Relaxed surfaces of Sc3TeS (Pnma)

Miller indices refer to the conventional cell with roughly a = 8.2 Å, b = 3.8 Å, c = 13.7 Å. A slab's termination, or an adsorbate's site, needn't be the most stable one. Unless it was free, the lattice is the bulk crystal's, which may come from another functional.

A (104) slab (16 S, 48 Sc and 16 Te atoms), relaxed in r2SCAN:
80
Lattice="3.7449 0 0 0 36.098 0 0 0 27.8697" pbc="T T F"
Sc 2.809 28.243 7.699
Sc 0.936 25.481 8.021
Sc 0.936 32.08 8.148
Sc 0.936 0.446 8.352
S 0.936 7.295 8.563
Te 2.809 34.321 8.556
Te 2.809 2.687 8.671
S 0.936 29.654 8.758
Sc 2.809 8.991 8.992
Sc 2.809 5.711 9.149
S 2.809 26.447 9.355
S 2.809 13.352 9.512
Te 0.936 22.851 9.619
Sc 0.936 15.07 9.82
Sc 0.936 11.575 10.044
Te 0.936 18.275 10.234
Sc 2.809 30.645 10.344
Sc 2.809 20.595 10.429
Sc 0.936 27.746 10.456
Sc 0.936 3.544 10.774
Sc 2.809 0.493 10.853
Sc 0.936 33.538 10.969
Sc 2.809 24.719 11.09
Sc 0.936 7.624 11.281
Te 2.809 10.001 11.781
Sc 2.809 16.817 12.014
Te 2.809 5.391 12.077
S 0.936 1.542 12.214
Sc 2.809 13.409 12.18
S 0.936 15.109 12.249
S 2.809 34.57 12.387
Sc 0.936 22.568 12.581
Te 0.936 30.9 12.723
S 2.809 20.89 12.85
Te 0.936 26.164 12.964
Sc 0.936 19.231 13.147
Sc 2.809 28.553 13.169
Sc 2.809 2.637 13.522
Sc 0.936 35.691 13.745
Sc 0.936 11.143 13.773
Sc 2.809 8.204 14.124
Sc 2.809 32.752 14.096
Sc 0.936 5.161 14.347
Sc 0.936 15.342 14.701
Sc 2.809 24.665 14.722
Te 2.809 17.731 14.906
S 0.936 23.006 15.02
Te 2.809 12.996 15.147
Sc 2.809 21.327 15.288
S 0.936 9.325 15.483
S 2.809 28.786 15.621
S 2.809 6.255 15.656
Sc 0.936 30.486 15.689
Te 0.936 2.406 15.793
Sc 0.936 27.078 15.855
Te 0.936 33.895 16.088
Sc 2.809 0.174 16.589
Sc 0.936 19.177 16.78
Sc 2.809 10.357 16.901
Sc 0.936 7.305 17.016
Sc 2.809 4.253 17.096
Sc 2.809 16.149 17.413
Sc 0.936 23.3 17.44
Sc 0.936 13.251 17.525
Te 2.809 25.62 17.636
Sc 2.809 32.321 17.826
Sc 2.809 28.825 18.05
Te 2.809 21.045 18.251
S 0.936 30.543 18.357
S 0.936 17.448 18.515
Sc 0.936 2.086 18.721
Sc 0.936 34.904 18.877
S 2.809 14.241 19.112
Te 0.936 5.111 19.198
S 2.809 0.502 19.306
Te 0.936 9.574 19.313
Sc 2.809 7.352 19.517
Sc 2.809 11.816 19.722
Sc 2.809 18.415 19.848
Sc 0.936 15.653 20.17

A (212) slab (16 S, 48 Sc and 16 Te atoms), relaxed in r2SCAN:
80
Lattice="11.2457 0 0 4.9883 14.4347 0 0 0 24.834" pbc="T T F"
Sc 3.628 8.542 7.827
S 12.502 9.218 7.911
Te 11.287 12.812 7.876
Te 0.32 0.253 8.13
S 7.733 2.011 8.242
Sc 8.126 13.164 8.204
Te 12.146 5.089 8.342
S 4.437 3.37 8.412
Sc 6.982 10.105 8.476
Sc 10.051 2.947 8.555
Sc 13.751 14.253 8.562
Sc 5.42 1.067 8.703
Sc 2.18 2.389 8.717
Sc 6.77 4.226 8.699
S 4.524 10.612 8.829
Sc 10.329 10.137 8.861
Te 6.447 7.188 9.023
Sc 3.737 5.687 9.145
Sc 9.416 6.222 9.23
Sc 13.376 10.963 9.642
Sc 12.593 7.661 9.98
Sc 5.617 12.29 10.388
S 10.181 8.224 10.564
Te 8.587 11.646 10.601
Sc 4.571 8.807 10.833
Sc 11.218 13.023 10.843
Sc 7.75 1.854 10.927
Sc 3.055 0.025 11.148
Sc 11.042 1.284 11.068
Te 9.7 4.108 11.141
S 5.41 0.91 11.208
S 2.109 2.34 11.196
Sc 4.537 3.24 11.154
Sc 12.633 4.722 11.308
Sc 7.843 8.877 11.304
Te 14.166 13.412 11.252
Sc 6.975 5.473 11.604
S 13.462 9.38 11.603
Te 4.068 6.059 11.978
Sc 11.051 9.953 12.216
Sc 10.171 6.644 12.618
Te 5.909 10.538 12.856
S 7.76 7.217 13.231
Sc 14.247 11.124 13.23
Sc 13.379 7.72 13.53
Sc 8.59 11.875 13.526
S 10.824 1.253 13.626
Te 7.056 3.186 13.582
S 7.868 14.257 13.638
Sc 1.934 2.137 13.686
Te 11.523 12.489 13.693
Sc 5.439 13.357 13.68
Sc 5.192 0.879 13.766
Sc 8.484 0.308 13.907
Sc 10.005 3.574 13.991
Sc 5.405 7.79 14.001
Te 12.636 4.951 14.233
S 11.042 8.373 14.27
Sc 4.36 4.307 14.446
Sc 8.629 8.937 14.854
Sc 7.846 5.634 15.192
Sc 11.807 10.375 15.604
Sc 6.24 10.91 15.689
Te 3.53 9.409 15.811
S 5.452 5.985 16.005
Sc 10.894 6.46 15.973
Sc 10.814 1.095 16.131
Sc 14.452 12.372 16.135
Sc 7.797 14.208 16.116
Sc 7.471 2.344 16.272
Sc 11.171 13.65 16.279
Sc 2.994 6.492 16.358
S 5.539 13.227 16.422
Te 9.076 11.508 16.492
S 8.501 0.152 16.592
Sc 1.85 3.433 16.63
Te 4.669 1.909 16.704
S 8.721 7.38 16.923
Te 9.935 3.785 16.958
Sc 6.348 8.056 17.007

A (101) slab (8 S, 24 Sc and 8 Te atoms), relaxed in r2SCAN with the first 15 atoms held:
40
Lattice="3.7449 0 0 0 15.7327 0 0 0 28.8234" pbc="T T F"
Sc 0.936 3.813 12.286
Sc 2.809 6.526 12.42
S 0.936 1.335 12.561
Sc 0.936 14.584 12.723
S 0.936 7.989 13.326
Te 0.936 11.779 13.659
Sc 2.809 9.502 14.138
Sc 2.809 1.416 14.277
Te 2.809 4.472 14.547
Sc 2.809 13.533 15.229
Sc 0.936 6.672 15.442
Te 0.936 0.001 16.124
Sc 0.936 3.057 16.394
Sc 0.936 10.704 16.533
Te 2.809 8.427 17.012
Te 2.809 0.386 7.699
Sc 2.809 9.259 8.351
Sc 0.936 2.395 8.575
Te 0.936 11.455 9.075
Sc 0.936 6.511 9.304
Sc 0.936 14.506 9.275
Te 2.809 4.172 10.009
S 2.809 7.844 10.315
Sc 2.809 1.23 10.798
S 2.809 14.425 10.982
Sc 0.936 9.299 11.195
Sc 2.809 11.954 11.361
S 2.809 12.173 17.396
S 2.809 3.218 18.152
Sc 2.809 5.726 18.21
Sc 0.936 13.656 18.217
Sc 2.809 0.693 18.309
Sc 0.936 8.31 19.13
Sc 2.809 10.96 19.659
Sc 0.936 3.424 19.76
S 0.936 5.903 20.094
S 0.936 12.528 20.633
Te 0.936 0.755 20.723
Sc 2.809 14.267 20.785
Sc 2.809 7.324 21.213

A (102) slab (8 S, 24 Sc and 8 Te atoms), relaxed in r2SCAN with the first 18 atoms held:
40
Lattice="3.7449 0 0 0 21.4155 0 0 0 24.3878" pbc="T T F"
Sc 2.809 11.081 10.379
Sc 0.936 5.1 10.517
Te 2.809 19.977 10.709
Sc 0.936 0.934 10.825
S 2.809 6.797 10.783
Sc 0.936 14.07 10.851
Sc 0.936 8.477 11.153
Sc 2.809 17.004 11.467
Te 2.809 3.11 11.724
Te 0.936 11.734 12.664
Sc 0.936 19.255 12.921
Sc 2.809 6.367 13.235
Sc 2.809 0.774 13.537
S 0.936 8.047 13.605
Sc 2.809 13.909 13.563
Te 0.936 16.282 13.679
Sc 2.809 9.744 13.87
Sc 0.936 3.763 14.008
Te 0.936 5.307 7.56
Sc 0.936 12.732 7.761
Sc 2.809 21.225 8.121
S 0.936 1.508 8.17
Sc 2.809 15.529 8.262
Sc 2.809 7.384 8.432
Te 0.936 9.764 8.442
Sc 2.809 3.181 8.674
Sc 0.936 18.684 8.934
S 2.809 13.286 9.315
S 0.936 16.357 9.797
S 2.809 19.902 14.591
S 0.936 1.558 15.073
Sc 2.809 17.575 15.454
Sc 0.936 11.663 15.714
Te 2.809 5.08 15.945
Sc 0.936 7.46 15.956
Sc 0.936 20.73 16.126
S 2.809 13.336 16.218
Sc 0.936 15.035 16.266
Sc 2.809 2.111 16.627
Te 2.809 9.537 16.828

A (101) slab (8 S, 24 Sc and 8 Te atoms), relaxed in r2SCAN:
40
Lattice="3.7449 0 0 0 15.7327 0 0 0 28.8803" pbc="T T F"
Sc 0.936 2.188 7.813
Te 0.936 11.568 8.447
Sc 0.936 5.982 8.548
Sc 0.936 14.451 8.653
S 2.809 7.667 8.876
Te 2.809 3.924 9.257
Sc 0.936 9.088 9.917
Sc 2.809 1.113 10.05
S 2.809 14.345 10.32
Sc 2.809 11.901 10.648
Sc 2.809 6.436 11.272
Sc 0.936 3.742 11.526
S 0.936 1.29 11.77
Sc 0.936 14.57 12.048
S 0.936 7.975 12.14
Sc 2.809 9.468 13.017
Te 0.936 11.782 13.019
Sc 2.809 1.425 13.435
Te 2.809 4.517 13.646
Sc 0.936 6.709 14.278
Sc 2.809 13.496 14.602
Te 0.936 15.689 15.234
Sc 0.936 3.047 15.445
Te 2.809 8.423 15.861
Sc 0.936 10.738 15.863
S 2.809 12.23 16.74
Sc 2.809 5.636 16.833
S 2.809 3.183 17.11
Sc 2.809 0.731 17.354
Sc 0.936 13.77 17.608
Sc 0.936 8.305 18.232
S 0.936 5.861 18.561
Sc 0.936 3.36 18.83
Sc 2.809 11.117 18.964
Te 0.936 0.549 19.624
S 0.936 12.538 20.005
Sc 2.809 5.755 20.228
Sc 2.809 14.223 20.332
Te 2.809 8.637 20.433
Sc 2.809 2.285 21.067

A (101) slab (12 S, 36 Sc and 12 Te atoms), relaxed in r2SCAN:
60
Lattice="3.7449 0 0 0 15.7327 0 0 0 35.9771" pbc="T T F"
Sc 0.936 2.29 7.839
Te 0.936 11.565 8.386
Sc 0.936 5.997 8.58
Sc 0.936 14.487 8.577
S 2.809 7.679 8.93
Te 2.809 3.968 9.35
Sc 0.936 9.107 9.956
Sc 2.809 1.156 10.063
S 2.809 14.386 10.225
Sc 2.809 11.944 10.55
Sc 2.809 6.434 11.327
Sc 0.936 3.772 11.62
S 0.936 1.32 11.808
Sc 0.936 14.6 11.935
S 0.936 7.964 12.179
Te 0.936 11.797 12.874
Sc 2.809 9.457 13.035
Sc 2.809 1.41 13.5
Te 2.809 4.489 13.766
Sc 0.936 6.712 14.348
Sc 2.809 13.59 14.398
Te 0.936 0.006 15.334
Sc 0.936 3.027 15.594
Sc 0.936 10.65 15.63
Te 2.809 8.386 15.95
S 2.809 12.188 16.435
Sc 2.809 5.601 16.955
S 2.809 3.121 17.314
Sc 0.936 13.654 17.367
Sc 2.809 0.644 17.624
Sc 0.936 8.301 18.353
Sc 2.809 11.025 18.61
S 0.936 5.825 18.663
Sc 0.936 3.344 19.022
S 0.936 12.49 19.542
Te 0.936 0.56 20.027
Sc 2.809 14.028 20.347
Sc 2.809 5.918 20.383
Te 2.809 8.939 20.643
Sc 2.809 2.234 21.629
Sc 0.936 11.088 21.579
Te 0.936 4.457 22.211
Sc 0.936 7.536 22.477
Sc 0.936 15.221 22.942
Te 2.809 12.881 23.103
S 2.809 0.982 23.798
Sc 2.809 10.079 24.042
S 2.809 7.626 24.169
Sc 2.809 5.174 24.357
Sc 0.936 2.512 24.65
Sc 0.936 12.734 25.427
S 0.936 10.293 25.752
Sc 0.936 7.79 25.914
Sc 2.809 15.571 26.021
Te 0.936 4.978 26.627
S 0.936 1.267 27.047
Sc 2.809 2.949 27.397
Sc 2.809 10.191 27.4
Te 2.809 13.113 27.591
Sc 2.809 6.656 28.138

A (001) slab (4 S, 12 Sc and 4 Te atoms), relaxed in r2SCAN with the first 8 atoms held:
20
Lattice="3.7449 0 0 0 8.3887 0 0 0 27.3691" pbc="T T F"
Te 0.936 3.67 11.233
Sc 2.809 5.933 11.88
Sc 2.809 1.739 12.617
Te 0.936 7.864 13.264
Sc 0.936 4.373 14.105
S 2.809 2.827 14.859
Sc 2.809 7.055 15.446
Sc 0.936 1.333 15.706
Sc 2.809 8.108 7.502
S 0.936 1.407 7.947
Sc 0.936 5.574 8.797
Sc 2.809 2.769 9.095
S 2.809 7.039 9.686
Sc 0.936 0.26 10.332
S 0.936 5.559 16.263
Sc 2.809 4.021 17.029
Te 2.809 0.507 17.944
Sc 0.936 6.595 18.476
Sc 0.936 2.571 19.096
Te 2.809 4.767 19.884

A (103) slab (12 S, 36 Sc and 12 Te atoms), relaxed in r2SCAN with the first 26 atoms held:
60
Lattice="3.7449 0 0 0 28.4688 0 0 0 26.9167" pbc="T T F"
Sc 0.936 3.554 11.372
Sc 0.936 26 11.388
Sc 2.809 0.529 11.456
Sc 0.936 11.645 11.617
S 2.809 13.361 11.567
Sc 0.936 15.081 11.623
Te 0.936 18.559 12.512
Sc 0.936 7.606 12.682
Te 0.936 23.217 12.677
S 0.936 1.543 12.845
S 2.809 26.925 12.835
Te 2.809 5.252 13.002
Sc 2.809 20.863 12.998
Te 2.809 9.91 13.168
Sc 2.809 13.388 14.057
S 0.936 15.108 14.113
Sc 2.809 16.824 14.063
Sc 0.936 27.939 14.224
Sc 2.809 2.468 14.292
Sc 2.809 24.915 14.308
Sc 0.936 4.947 15.309
Sc 0.936 10.969 15.294
Sc 2.809 7.945 15.377
Sc 0.936 19.06 15.539
S 2.809 20.777 15.489
Sc 0.936 22.496 15.545
Sc 0.936 18.518 7.451
Sc 2.809 21.294 7.458
Sc 0.936 24.865 8.189
Te 0.936 11.229 8.694
Te 0.936 15.762 8.719
S 0.936 22.471 8.73
Sc 0.936 0.649 8.929
S 2.809 19.308 8.904
Sc 2.809 13.441 9.146
Te 2.809 26.899 9.09
Te 2.809 2.872 9.28
S 0.936 7.583 9.976
Sc 2.809 5.909 10.173
Sc 2.809 9.341 10.174
Sc 0.936 20.425 10.202
Sc 2.809 23.344 10.343
Sc 2.809 17.407 10.452
Te 0.936 1.859 16.431
Te 0.936 25.861 16.382
Sc 0.936 15.068 16.54
S 0.936 9.003 16.737
S 2.809 5.879 16.864
Te 2.809 12.665 16.95
Te 2.809 17.329 17.069
Sc 2.809 28.117 17.138
Sc 2.809 3.572 17.833
Sc 2.809 20.59 17.891
Sc 2.809 24.093 17.912
Sc 2.809 9.857 18.144
Sc 0.936 7.007 18.17
S 0.936 22.299 18.254
Sc 0.936 1.354 19.317
Sc 0.936 26.524 19.285
S 2.809 28.155 19.859

A (105) slab (20 S, 60 Sc and 20 Te atoms), relaxed in r2SCAN with the first 42 atoms held:
100
Lattice="3.7449 0 0 0 44.0044 0 0 0 28.5835" pbc="T T F"
S 2.809 6.476 11.714
Sc 0.936 19.227 11.903
Te 0.936 2.799 12.22
Sc 2.809 32.764 12.185
Sc 2.809 10.683 12.433
Sc 2.809 16.266 12.525
Sc 0.936 23.447 12.47
Te 2.809 25.801 12.537
S 0.936 31.084 12.541
Sc 0.936 38.609 12.633
Sc 2.809 29.382 12.792
Sc 0.936 7.722 12.9
S 2.809 36.908 12.884
Te 0.936 42.191 12.887
Sc 2.809 0.54 12.955
Sc 0.936 13.304 12.992
Te 2.809 21.189 13.205
Sc 0.936 35.227 13.239
Sc 2.809 4.761 13.522
S 0.936 17.511 13.711
S 2.809 14.472 14.251
Sc 0.936 27.222 14.44
Sc 2.809 40.76 14.723
Te 0.936 10.794 14.757
Sc 2.809 18.679 14.97
Sc 0.936 31.443 15.007
Sc 2.809 24.261 15.062
Te 2.809 33.797 15.075
S 0.936 39.08 15.078
Sc 0.936 2.601 15.17
Sc 2.809 37.378 15.329
S 2.809 0.899 15.422
Te 0.936 6.182 15.425
Sc 0.936 15.717 15.438
Sc 2.809 8.536 15.492
Sc 0.936 21.3 15.529
Te 2.809 29.184 15.742
Sc 0.936 43.223 15.777
Sc 2.809 12.756 16.059
S 0.936 25.507 16.248
S 2.809 22.468 16.788
Sc 0.936 35.218 16.978
Sc 2.809 43.974 7.487
Sc 0.936 41.278 7.984
S 0.936 1.508 8.38
S 2.809 42.319 9.264
Te 0.936 38.736 9.664
Sc 0.936 11.482 9.797
S 0.936 22.88 9.766
Sc 2.809 2.476 9.897
Sc 2.809 24.592 9.913
Sc 2.809 8.297 9.968
Te 2.809 18.074 9.996
Sc 0.936 15.773 10.057
S 2.809 29.039 10.115
Sc 0.936 30.799 10.151
Sc 2.809 21.269 10.283
Sc 0.936 43.685 10.288
Te 0.936 34.182 10.371
Sc 0.936 5.268 10.471
Sc 2.809 36.485 10.494
Te 2.809 13.558 10.661
Sc 0.936 27.318 10.76
Sc 2.809 40.682 11.066
S 0.936 9.471 11.163
Sc 2.809 4.765 17.235
Te 0.936 18.658 17.239
Sc 0.936 39.445 17.491
S 0.936 3.116 17.574
Sc 2.809 26.601 17.638
Sc 2.809 32.326 17.688
Te 2.809 41.785 17.695
Sc 2.809 1.423 17.848
Sc 0.936 10.659 17.794
S 2.809 8.948 17.908
Te 0.936 14.101 17.929
Sc 0.936 23.647 18.019
Sc 0.936 29.448 18.061
Sc 2.809 16.512 18.237
Sc 0.936 7.255 18.254
Te 2.809 37.195 18.308
Sc 2.809 20.592 18.384
S 0.936 33.619 18.816
Sc 0.936 43.456 19.409
S 2.809 30.564 19.501
Sc 2.809 12.656 19.791
Sc 0.936 3.515 19.971
Te 2.809 5.861 20.075
Te 0.936 26.061 20.09
Sc 2.809 34.697 20.056
Sc 0.936 18.58 20.19
Sc 2.809 9.169 20.315
Te 0.936 21.633 20.392
Sc 2.809 28.28 20.435
S 0.936 10.92 20.454
Sc 2.809 23.887 20.508
Sc 0.936 15.323 20.629
Sc 0.936 31.912 20.564
Te 2.809 1.338 20.792
S 2.809 17.048 20.913

A (103) slab (12 S, 36 Sc and 12 Te atoms), relaxed in r2SCAN with the first 20 atoms held:
60
Lattice="3.7449 0 0 0 28.4688 0 0 0 25.6797" pbc="T T F"
Sc 0.936 3.554 11.372
Sc 0.936 26 11.388
Sc 2.809 0.529 11.456
Sc 0.936 11.645 11.617
S 2.809 13.361 11.567
Sc 0.936 15.081 11.623
Te 0.936 18.559 12.512
Sc 0.936 7.606 12.682
Te 0.936 23.217 12.677
S 0.936 1.543 12.845
S 2.809 26.925 12.835
Te 2.809 5.252 13.002
Sc 2.809 20.863 12.998
Te 2.809 9.91 13.168
Sc 2.809 13.388 14.057
S 0.936 15.108 14.113
Sc 2.809 16.824 14.063
Sc 0.936 27.939 14.224
Sc 2.809 2.468 14.292
Sc 2.809 24.915 14.308
S 2.809 6.091 7.448
Sc 0.936 18.531 7.457
Sc 2.809 21.491 7.454
Sc 0.936 24.556 7.622
Sc 0.936 7.83 7.812
Sc 0.936 4.443 8.067
Te 0.936 11.186 8.59
Te 0.936 15.788 8.73
Sc 0.936 0.051 8.918
S 2.809 19.388 8.855
S 0.936 22.481 8.874
Sc 2.809 13.414 9.138
Te 2.809 26.24 9.103
Te 2.809 2.439 9.226
Sc 2.809 6.064 10.129
Sc 2.809 9.475 10.1
S 0.936 7.765 10.24
Sc 0.936 20.416 10.222
Sc 2.809 17.458 10.423
Sc 2.809 23.436 10.354
Sc 0.936 5.033 15.326
Sc 0.936 11.011 15.256
S 2.809 20.704 15.44
Sc 2.809 8.053 15.457
Sc 0.936 18.994 15.579
Sc 0.936 22.405 15.55
Sc 0.936 15.054 16.542
Te 0.936 26.03 16.454
Te 0.936 2.229 16.576
S 2.809 5.988 16.806
S 0.936 9.08 16.825
Sc 2.809 28.418 16.762
Te 2.809 12.681 16.949
Te 2.809 17.283 17.09
Sc 2.809 24.026 17.612
Sc 2.809 20.639 17.868
Sc 2.809 3.913 18.058
Sc 0.936 6.978 18.226
Sc 2.809 9.938 18.223
S 0.936 22.378 18.232

A (113) slab (16 S, 48 Sc and 16 Te atoms), relaxed in r2SCAN:
80
Lattice="9.1866 0 0 4.5798 16.8045 0 0 0 25.33" pbc="T T F"
S 12.157 14.237 7.453
S 1.983 5.637 7.684
Sc 4.251 6.614 7.789
Te 7.807 1.9 7.873
Te 7.45 15.848 8.12
Sc 6.458 9.547 8.188
Sc 9.106 4.476 8.442
Sc 5.215 0.778 8.585
Sc 9.606 10.773 8.589
Sc 7.049 12.904 8.558
Te 7.319 6.755 8.778
Te 3.565 9.37 8.778
Sc 3.779 12.39 8.891
Sc 10.067 14.194 8.866
Sc 5.913 4.052 8.994
S 3.814 2.702 9.081
Sc 10.256 7.566 9.076
Sc 13.232 15.817 9.073
Sc 1.783 1.38 9.751
S 7.518 10.869 9.903
Sc 2.828 4.803 10.066
S 10.814 12.238 10.201
S 9.879 3.486 10.613
Sc 4.997 7.338 10.658
Sc 7.701 2.227 10.919
Te 5.479 13.836 10.884
Te 10.938 16.346 10.853
Sc 8.114 8.764 11.105
Sc 8.106 15.439 11.059
Sc 5.39 10.819 11.183
Sc 8.813 5.621 11.436
Sc 4.538 1.964 11.542
Sc 11.4 10.152 11.464
Sc 8.662 12.239 11.559
Te 2.238 7.204 11.735
Te 5.963 4.621 11.8
Sc 11.827 13.728 11.894
S 2.407 0.613 12.036
Sc 4.768 16.225 12.396
S 5.993 8.742 12.491
S 9.3 10.15 12.839
Sc 1.339 2.667 12.934
S 8.306 1.474 13.294
Sc 3.466 5.164 13.436
Te 9.33 14.272 13.53
Te 3.869 11.688 13.595
Sc 6.175 0.123 13.788
Sc 6.631 6.653 13.771
Sc 3.893 8.74 13.866
Sc 6.48 13.271 13.894
Sc 9.903 8.073 14.147
Sc 7.179 10.128 14.225
Sc 7.187 3.453 14.271
Te 9.814 5.056 14.446
Sc 7.592 16.666 14.411
Te 4.355 2.546 14.477
Sc 10.296 11.554 14.672
S 5.414 15.406 14.717
S 4.479 6.654 15.129
Sc 12.465 14.089 15.264
S 7.775 8.024 15.427
Sc 8.93 0.708 15.579
S 11.479 16.19 16.249
Sc 2.061 3.075 16.257
Sc 5.037 11.326 16.254
Sc 9.38 14.84 16.336
Sc 2.328 6.503 16.439
Sc 5.226 4.698 16.464
Te 11.728 9.522 16.552
Te 7.974 12.137 16.552
Sc 5.498 1.31 16.745
Sc 5.687 8.119 16.741
Sc 8.244 5.988 16.772
Sc 6.187 14.416 16.888
Sc 8.835 9.346 17.142
Te 7.843 3.044 17.21
Te 2.906 0.187 17.457
Sc 11.042 12.278 17.541
S 4.123 13.256 17.646
S 3.136 4.655 17.878
